Relaxed structures: bilayer SrB2Se6

The layers stand free in vacuum.

One layer alone (2 B, 6 Se and 1 Sr atoms), relaxed in r2SCAN+rVV10:
9
Lattice="7.131 0 0 -3.5655 5.8831 0 0 0 22.68" pbc="T T F"
Se 0.732 0 12.426
Se 5.702 2.329 12.938
Se 2.137 3.554 12.938
Sr 3.565 0 13.895
B 0 1.263 13.898
B 3.566 4.62 13.898
Se 1.429 2.329 14.859
Se -2.136 3.554 14.859
Se 6.399 0 15.37
